Relaxed structures: amorphous Sn58In24Mg18 oxide

A learned potential made each cell by melting and quenching, and DFT then relaxed it at 0 K.

A cell of the glass, with its volume free (In8Mg7O61Sn21), relaxed in r2SCAN+rVV10:
97
Lattice="10.662 0 0 0 10.662 0 0 0 10.662" pbc="T T T"
O 7.013 1.781 0.126
O 4.139 5.823 0.164
O 4.377 1.744 0.451
Sn 9.421 8.666 0.534
O 9.13 4.127 0.6
Sn 8.025 5.845 0.645
Mg 3.616 10.422 0.742
O 1.052 5.594 0.843
In 0.661 0.45 1.055
O 0.724 8.913 1.418
Sn 2.106 7.289 1.529
Mg 2.853 2.67 1.604
In 5.143 7.27 1.633
O 3.577 8.732 1.708
Sn 5.881 2.058 1.831
O 8.912 7.289 1.862
Sn 0.089 4.032 1.953
O 2.42 0.731 2.087
O 10.383 2.005 2.226
O 9.418 10.086 2.253
O 6.928 5.709 2.411
O 4.41 3.105 2.687
O 3.607 6.379 2.673
O 6.533 8.508 2.717
O 7.604 2.442 2.878
O 1.818 3.843 2.904
O 5.167 0.504 2.981
O 0.835 6.93 3.023
O 9.498 4.73 3.42
Sn 0.253 8.821 3.453
Sn 9.265 1.106 3.645
Sn 7.851 7.222 3.593
Mg 3.194 10.318 3.569
Sn 7.591 4.098 4.08
In 3.712 4.931 4.067
Sn 6.241 9.906 4.141
O 2.041 8.967 4.274
Mg 4.216 2.176 4.48
Mg 0.195 5.866 4.534
O 9.637 7.647 4.534
O 5.681 4.017 4.588
O 7.738 0.373 4.706
O 10.404 10.309 4.745
O 7.661 5.876 5.045
O 10.151 2.177 5.135
O 4.554 9.501 5.082
O 2.829 0.873 5.215
O 2.089 5.97 5.322
O 7.194 8.442 5.257
O 4.806 6.613 5.4
In 3.121 7.788 5.565
O 3.502 3.592 5.74
Mg 0.958 1.005 5.85
O 5.456 1.425 5.869
O 7.794 3.12 5.895
In 9.35 8.806 6.243
O 10.295 5.169 6.291
Sn 6.499 6.847 6.438
Mg 7.317 1.106 6.627
In 5.472 3.509 6.638
Sn 4.083 0.12 6.663
Sn 9.628 3.323 6.754
In 2.024 4.566 6.857
O 0.93 2.761 7.263
O 3.059 9.089 7.301
O 8.44 10.22 7.312
O 0.31 7.909 7.431
O 8.251 7.325 7.452
O 6.278 5.188 7.553
O 0.721 0.099 7.689
O 5.895 10.471 7.898
O 8.735 1.933 8.13
Sn 9.885 6.263 8.123
O 3.669 1.42 8.19
O 5.493 7.591 8.152
O 6.259 2.65 8.428
O 8.972 4.441 8.414
O 3.628 4.873 8.411
O 0.977 5.353 8.527
Sn 1.618 8.999 8.739
Sn 9.588 0.194 8.771
In 1.7 1.762 9.004
Sn 5.323 5.764 9.222
Sn 6.456 8.954 9.252
Sn 5.314 1.205 9.421
Sn 7.981 3.173 9.632
O 10.512 9.317 9.696
Sn 2.307 5.212 9.978
O 9.257 6.887 10.041
O 2.184 7.469 10.017
O 2.203 10.538 10.029
O 10.422 1.433 10.113
O 8.091 9.767 10.079
O 6.723 4.663 10.289
O 5.242 10.037 10.376
O 2.027 3.234 10.508
O 6.491 7.282 10.601

A cell of the glass, with its volume free (In10Mg6O63Sn21), relaxed in r2SCAN+rVV10:
100
Lattice="10.6505 0 0 0 10.6505 0 0 0 10.6505" pbc="T T T"
O 1.57 0.414 0.024
O 4.395 1.47 0.246
Sn 5.885 0.177 0.351
O 7.092 1.943 0.534
O 7.991 6.893 0.52
Sn 1.29 9.21 0.517
Sn 4.16 7.41 0.611
O 2.23 2.852 0.802
O 7.595 9.872 0.752
O 2.805 5.863 0.857
Sn 8.905 0.757 1.015
O 0.101 5.179 0.978
O 9.895 2.504 1.163
O 4.851 9.262 1.153
O 0.065 7.681 1.405
Mg 0.965 1.52 1.655
O 7.812 4.355 1.653
O 5.394 6.43 1.944
O 2.506 8.299 1.926
O 10.553 10.308 1.858
O 5.107 3.632 1.961
In 3.674 2.173 2.271
Sn 1.381 6.268 2.344
Sn 7.38 6.348 2.351
Sn 9.675 4.034 2.496
O 2.504 0.554 2.644
Mg 6.847 2.67 2.611
O 5.471 0.612 2.654
O 8.161 0.84 2.905
O 7.915 8.292 2.978
In 3.81 9.598 3.035
In 9.917 8.739 3.148
O 9.127 5.91 3.333
Sn 6.851 9.944 3.379
O 0.722 4.567 3.461
In 4.594 5.093 3.526
O 2.919 6.285 3.615
O 0.354 1.989 3.73
O 8.455 3.252 4.014
O 3.186 3.357 3.964
O 0.55 7.311 4.076
O 5.437 8.652 4.122
Mg 1.354 0.321 4.224
O 5.761 3.176 4.341
O 6.564 5.834 4.365
In 9.154 1.352 4.848
O 2.568 9.445 4.764
O 10.304 10.042 4.825
Sn 1.311 3.275 5.115
O 7.615 10.314 5.146
Sn 9.866 6.162 5.22
In 2.452 7.427 5.312
O 2.382 1.473 5.539
Sn 4.241 2.504 5.611
Sn 7.203 3.821 5.618
Sn 6.128 7.399 5.707
O 8.646 7.721 5.699
O 4.291 6.324 5.75
O 4.883 0.685 6.076
O 0.591 4.96 6.097
O 7.621 1.968 6.314
O 10.436 2.341 6.392
O 8.613 4.986 6.357
O 2.978 3.848 6.471
Sn 9.868 9.083 6.612
O 0.574 7.54 6.728
In 2.768 10.41 6.699
Sn 6.693 0.2 6.872
O 5.565 3.58 6.878
O 5.975 8.912 6.991
O 3.107 8.36 7.234
Sn 4.358 5.07 7.432
O 6.232 6.151 7.368
O 0.67 10.329 7.448
O 8.667 10.408 7.537
In 10.049 4.246 7.799
Sn 10.248 1.237 8.267
O 3.587 0.216 8.512
Sn 1.807 7.413 8.458
Mg 4.662 9.015 8.561
O 3.217 5.975 8.722
O 1.133 2.524 8.823
O 9.032 2.711 8.776
O 8.562 7.795 8.809
O 0.669 5.734 9.01
O 6.297 10.453 9.014
O 3.68 3.464 9.185
Sn 7.098 6.447 9.201
O 8.853 5.238 9.333
Mg 8.136 9.594 9.38
Sn 2.757 1.616 9.628
O 6.451 4.589 9.605
O 0.345 8.294 9.594
O 5.462 7.532 9.714
O 9.595 0.193 9.896
O 2.892 8.412 9.954
In 1.943 4.483 10.133
Mg 8.151 3.604 10.298
Sn 9.857 6.692 10.323
In 5.199 3.467 10.594

A cell of the glass, with its volume free (In8Mg7O63Sn22), relaxed in r2SCAN+rVV10:
100
Lattice="10.7936 0 0 0 10.7936 0 0 0 10.7936" pbc="T T T"
Sn 7.294 10.017 0.134
O 1.167 3.08 0.349
Sn 10.452 4.399 0.259
O 6.139 5.862 0.323
O 0.933 0.223 0.421
O 2.747 7.338 0.429
Mg 1.941 9.338 0.472
In 4.888 7.782 0.639
O 9.272 9.855 0.631
O 3.888 9.818 0.681
Sn 10.145 7.813 0.943
O 3.761 4.432 1.158
O 0.449 6.055 1.224
Sn 7.825 2.519 1.441
O 6.873 0.697 1.527
O 3.958 1.612 1.471
O 6.443 8.886 1.513
Sn 2.478 5.936 1.929
Mg 2.37 2.704 2.007
O 9.436 4.056 1.971
O 0.688 8.872 2.027
In 10.391 0.051 2.191
O 8.797 7.137 2.23
O 4.344 6.753 2.322
Mg 5.338 5.038 2.547
In 4.742 10.686 2.513
O 6.887 3.855 2.589
O 0.762 1.703 2.795
O 8.874 1.726 3.028
O 1.636 4.407 3.046
Sn 8.188 5.377 2.974
Mg 7.289 8.233 3.291
O 8.676 9.729 3.497
O 6.591 6.383 3.567
Mg 10.302 3.093 3.655
O 2.209 6.886 3.676
O 2.964 10.434 3.718
Mg 1.66 8.793 3.798
In 7.536 0.561 4.092
O 3.009 2.323 4.06
O 5.342 9.054 4.067
O 5.54 0.831 4.287
O 4.45 4.946 4.341
Mg 0.504 5.994 4.328
O 9.503 5.163 4.447
In 4.427 7.174 4.396
O 0.324 10.245 4.382
Sn 1.555 1.026 4.55
Sn 2.781 4.081 4.834
O 0.339 7.783 5.113
O 8.198 7.817 5.235
Sn 9.619 9.206 5.304
O 10.78 2.099 5.364
Sn 4.322 10.366 5.475
O 3.045 8.668 5.564
O 1.076 4.623 5.652
O 7.341 4.418 5.837
O 8.338 10.788 6.077
Sn 8.338 6.073 6.159
O 2.572 0.574 6.271
O 4.669 6.532 6.386
In 5.487 4.61 6.547
O 3.676 3.637 6.642
Sn 1.55 8.185 6.758
O 5.558 9.372 6.93
O 4.98 1.039 7.003
In 9.613 1.577 6.954
O 10.672 9.227 7.162
O 9.877 6.146 7.326
O 1.729 6.342 7.468
Sn 3.242 1.962 7.649
Sn 0.416 4.658 7.566
O 7.077 6.882 7.682
Sn 6.616 0.11 7.793
O 7.611 1.831 7.842
O 9.605 3.457 7.925
Sn 4.973 7.691 7.927
O 1.418 2.824 8.135
O 3.019 8.371 8.377
O 10.398 0.656 8.645
O 6.347 4.526 8.615
O 7.949 9.95 8.972
In 9.961 9.452 9.132
O 2.646 0.641 9.166
Sn 7.948 3.29 9.152
O 4.021 5.919 9.201
O 4.157 2.693 9.412
Sn 2.13 6.746 9.41
O 0.766 5.216 9.522
Sn 7.409 6.489 9.616
O 5.924 8.106 9.649
O 5.837 0.185 9.731
Sn 0.867 1.605 9.813
O 0.673 8.263 10.028
O 8.711 4.983 10.084
Sn 4.964 4.371 10.23
O 8.854 7.718 10.156
Sn 4.155 0.887 10.478
O 9.223 2.466 10.646
O 6.569 3.017 10.693

A cell of the glass, with its volume free (In10Mg6O63Sn21), relaxed in r2SCAN+rVV10:
100
Lattice="10.7585 0 0 0 10.7585 0 0 0 10.7585" pbc="T T T"
O 3.407 10.525 0.029
O 5.566 1.291 0.191
O 0.955 8.689 0.17
In 5.356 9.828 0.205
In 6.963 4.139 0.295
In 10.283 4.995 0.319
Sn 4.424 6.455 0.728
O 2.739 2.736 0.858
O 5.217 4.653 1.169
O 9.35 9.886 1.195
O 1.062 0.396 1.289
O 10.159 3.153 1.391
O 6.508 7.108 1.444
Sn 2.334 9.566 1.424
O 7.595 2.46 1.523
O 8.386 5.129 1.502
O 2.788 5.693 1.644
In 10.204 8.04 1.679
O 3.957 8.283 1.673
O 0.123 6.142 1.977
In 1.115 2.267 2.086
Sn 6.026 1.504 2.241
Mg 3.772 3.947 2.228
O 6.025 10.202 2.223
In 8.084 10.059 2.758
Sn 8.78 3.559 2.88
O 1.16 8.671 2.907
Sn 7.447 6.22 3.147
O 4.558 2.35 3.166
O 8.581 8.01 3.19
Sn 1.605 5.806 3.28
O 3.244 10.269 3.321
O 1.105 3.843 3.489
O 6.923 4.145 3.607
In 4.632 8.673 3.703
O 7.338 1.114 3.891
O 1.45 1.248 3.976
O 3.396 5.022 3.966
O 9.119 5.272 4.057
O 9.769 10.361 4.087
O 9.693 2.486 4.321
O 5.923 6.947 4.375
Sn 1.456 10.044 4.359
Mg 3.461 1.516 4.584
O 0.606 6.469 4.911
Mg 6.308 2.862 5.08
O 3.328 7.629 5.068
Mg 9.526 8.648 5.086
Sn 0.796 2.76 5.232
O 5.792 9.538 5.294
Sn 8.855 0.909 5.357
Sn 4.294 5.844 5.468
O 2.635 2.854 5.785
O 8.384 7.215 5.752
O 4.998 1.581 5.869
O 0.574 9.082 5.871
Sn 9.704 5.68 5.963
O 2.739 10.643 6.045
O 5.296 4.224 6.098
Mg 1.653 7.406 6.296
Sn 6.674 8.075 6.378
O 8.395 9.902 6.35
O 10.594 1.318 6.542
O 7.882 2.191 6.553
O 0.141 4.078 6.606
Sn 4.706 10.656 6.793
O 2.82 5.886 7.114
O 5.456 6.596 7.106
Mg 3.922 2.989 7.188
O 8.458 4.682 7.209
O 0.097 6.538 7.518
In 1.1 10.439 7.473
O 4.836 8.92 7.646
In 6.491 4.841 7.813
O 6.483 0.216 8.022
Sn 9.2 2.832 8.007
O 7.597 8.084 8.194
O 2.047 8.354 8.199
Sn 1.324 4.766 8.259
Sn 3.88 7.368 8.424
Sn 8.234 10.008 8.403
O 4.111 1.116 8.455
O 2.469 3.213 8.609
O 5.17 3.501 8.682
O 10.22 9.403 8.688
O 9.111 0.964 9.041
Sn 6.06 1.812 9.081
O 1.227 0.738 9.225
O 10.446 3.798 9.233
O 7.631 3.053 9.346
Sn 0.338 7.665 9.257
O 6.945 5.692 9.662
O 3.679 5.926 9.702
Sn 2.82 1.672 9.944
O 1.058 5.909 9.913
O 5.212 7.92 10.08
Sn 7.349 7.517 10.235
O 7.377 9.563 10.297
In 10.446 0.068 10.494
O 9.391 7.162 10.476

A cell of the glass, with its volume free (In8Mg7O63Sn22), relaxed in r2SCAN+rVV10:
100
Lattice="10.8823 0 0 0 10.8823 0 0 0 10.8823" pbc="T T T"
Sn 3.011 4.727 0.113
O 1.109 8.4 0.053
Mg 7.485 0.078 0.348
O 7.036 6.626 0.264
O 5.732 1.338 0.527
In 5.954 8.422 0.562
Sn 10.295 4.776 0.667
O 8.587 1.61 0.879
O 1.325 5.349 0.929
Sn 2.599 9.535 0.853
O 1.276 0.33 1.024
O 6.122 3.992 0.979
O 9.428 9.852 1.385
Mg 10.247 0.779 1.526
O 6.47 10.033 1.763
Sn 7.766 3.135 1.861
O 3.785 5.102 1.907
O 10.075 6.182 2.214
O 2.842 7.954 2.2
O 3.568 10.64 2.188
O 9.787 3.459 2.258
In 5.905 5.651 2.267
In 1.106 6.927 2.338
Sn 5.299 0.807 2.407
O 5.392 7.639 2.521
In 2.176 1.36 2.685
O 4.032 2.382 2.848
O 6.894 1.895 3.133
O 7.604 4.786 3.062
O 7.991 7.682 3.07
O 0.654 9.104 3.076
O 1.578 3.393 3.182
Sn 9.483 9.048 3.221
O 0.12 1.068 3.322
Mg 6.618 9.032 3.559
Sn 3.355 4.129 3.718
Sn 3.883 7.269 3.865
Sn 8.845 6.09 3.974
Sn 10.671 2.927 4.068
O 5.573 10.724 4.138
O 4.808 5.466 4.204
O 2.123 6.056 4.164
O 8.252 10.094 4.309
O 2.643 0.594 4.702
O 10.111 7.577 4.712
Sn 1.498 9.85 4.709
O 10.121 4.724 4.934
In 7.348 0.999 5.03
O 3.031 8.632 5.064
O 5.625 7.993 5.182
O 9.156 2.123 5.272
Mg 0.537 6.204 5.505
O 3.57 3.262 5.621
O 7.781 5.778 5.732
O 0.801 2.433 5.794
In 4.721 9.866 5.765
O 6.746 2.953 6.078
O 0.211 10.208 6.081
Mg 8.513 3.875 6.312
Sn 2.544 1.616 6.502
O 6.356 10.876 6.592
Sn 6.537 6.971 6.74
Sn 10.326 1.256 6.854
Mg 9.881 8.766 6.906
Sn 5.144 3.538 6.964
O 3.261 10.557 7.04
O 4.835 5.558 7.086
O 0.22 6.964 7.21
O 9.054 10.703 7.309
O 7.852 8.358 7.424
O 3.923 2.205 7.894
O 9.423 2.821 7.867
O 1.186 1.287 7.976
O 5.086 8.08 7.964
Sn 7.324 10.342 8.238
O 2.48 8.109 8.386
O 7.245 5.91 8.471
Sn 3.827 6.586 8.518
Sn 3.775 9.647 8.763
O 5.84 3.365 8.984
O 10.112 8.615 8.99
O 5.404 10.758 9.034
Sn 0.721 7.203 9.116
O 2.188 5.624 9.24
O 7.575 1.084 9.418
In 8.414 7.406 9.465
Sn 4.78 1.704 9.742
Sn 9.164 2.237 9.783
O 3.032 0.137 10.037
O 10.345 0.604 10.046
In 1.391 1.523 10.047
O 7.456 9.245 10.035
Sn 6.594 4.89 10.097
O 4.633 5.669 10.124
O 10.103 6.192 10.096
O 3.132 2.798 10.535
O 0.048 3.149 10.506
O 4.069 8.625 10.575
Mg 10.43 9.631 10.6
O 8.439 4.052 10.696

A cell of the glass, with its volume free (In8Mg7O61Sn21), relaxed in r2SCAN+rVV10:
97
Lattice="10.7504 0 0 0 10.7504 0 0 0 10.7504" pbc="T T T"
O 3.406 10.724 0.107
Sn 10.013 6.868 0.164
In 6.921 5.838 0.285
O 8.171 7.75 0.259
Sn 10.25 1.403 0.427
O 6.189 3.713 0.429
O 8.95 5.109 0.526
O 2.873 7.71 0.455
O 3.919 5.016 0.689
O 9.202 10.529 1.034
O 5.424 7.138 1.119
Sn 3.041 1.507 1.418
O 1.193 9.731 1.693
O 6.744 10.172 1.715
O 1.11 1.792 1.756
Sn 3.621 6.506 1.956
O 9.333 2.253 2.096
O 10.426 7.29 2.086
Mg 8.906 4.17 2.22
Mg 10.142 9.256 2.283
Sn 5.727 3.549 2.419
Mg 8.061 0.709 2.591
O 3.795 3.018 2.584
O 7.176 4.879 2.642
In 5.806 8.639 2.643
O 2.014 5.583 2.783
O 3.739 0.325 2.88
O 6.482 1.822 2.952
O 3.889 8.07 3.208
O 4.687 5.298 3.438
O 7.346 7.464 3.438
In 2.41 9.579 3.357
In 0.19 2.476 3.57
O 10.221 4.534 3.59
Sn 0.323 6.367 3.797
O 9.15 9.974 3.88
Mg 5.3 0.706 3.999
Sn 2.988 4.371 4.166
O 1.261 8.122 4.347
O 1.001 0.379 4.403
O 6.134 9.732 4.526
O 1.974 2.744 4.646
In 6.682 5.777 4.566
O 9.368 1.882 4.972
Sn 7.931 8.613 4.983
O 6.415 3.65 5.066
O 9.64 7.225 5.076
O 1.534 5.393 5.312
O 4.386 1.653 5.472
Sn 10.129 0.116 5.567
O 3.091 9.909 5.56
Sn 2.468 1.1 5.83
O 3.931 4.484 6.031
Mg 4.977 8.809 6.021
In 8.429 3.303 6.15
O 6.549 7.485 6.081
O 8.007 5.314 6.181
Sn 1.879 8.417 6.257
O 3.552 7.348 6.401
O 8.513 9.978 6.464
Sn 5.265 3.036 6.562
In 9.945 6.035 6.826
O 0.372 9.588 6.846
O 0.759 1.451 6.912
Sn 2.564 5.628 7.088
O 7.043 2.149 7.338
O 10.034 3.984 7.425
O 1.021 6.961 7.362
O 5.436 10.119 7.383
Mg 7.159 0.144 7.683
Mg 7.149 6.359 7.742
O 3.19 1.108 7.893
O 2.24 3.855 8.173
O 8.868 7.187 8.181
In 9.784 8.988 8.321
O 5.089 3.532 8.518
Sn 1.558 1.967 8.744
O 7.697 4.556 8.939
O 3.346 6.064 8.891
O 3.087 9.008 8.904
Sn 4.458 10.64 9.028
O 8.359 10.238 9.086
O 5.942 6.462 9.263
Sn 9.643 4.138 9.43
Sn 6.805 2.79 9.476
O 0.158 5.673 9.64
O 6.097 0.947 9.663
Sn 3.573 4.245 9.708
O 0.774 0.361 9.829
Sn 4.404 7.559 9.832
O 8.714 2.31 10.01
O 5.6 9.177 10.005
O 0.383 2.923 10.077
O 0.116 8.494 10.065
O 3.046 2.445 10.351
Sn 1.834 9.409 10.574
Sn 7.47 9.657 10.723
